Relaxed crystal structures

EuNi12B6 (R-3m), relaxed in PBE:
{"group": "R-3m", "cell": {"a": 9.554, "c": 7.42}, "sites": [["Eu", "3a", 0, 0, 0], ["Ni", "18g", 0.3689, 0, 0.5], ["Ni", "18h", 0.09, 0.91, 0.3678], ["B", "18h", 0.1431, 0.8569, 0.6229]]}

W2NiB2 (Immm), relaxed in PBE:
{"group": "Immm", "cell": {"a": 7.106, "b": 4.577, "c": 3.203}, "sites": [["Ni", "2a", 0, 0, 0], ["W", "4f", 0.2001, 0.5, 0], ["B", "4h", 0, 0.2978, 0.5]]}

HfCo3B2 (R-3m), relaxed in PBE:
{"group": "R-3m", "cell": {"a": 8.363, "c": 9.048}, "sites": [["Hf", "3a", 0, 0, 0], ["Hf", "6c", 0, 0, 0.3296], ["Co", "9d", 0.5, 0, 0.5], ["Co", "18h", 0.4993, 0.5007, 0.1949], ["B", "18f", 0.3768, 0, 0]]}

TiCo3B2 (R-3m), relaxed in PBE:
{"group": "R-3m", "cell": {"a": 8.24, "c": 8.814}, "sites": [["Ti", "3a", 0, 0, 0], ["Ti", "6c", 0, 0, 0.3281], ["Co", "9d", 0.5, 0, 0.5], ["Co", "18h", 0.4995, 0.5005, 0.2015], ["B", "18f", 0.3858, 0, 0]]}
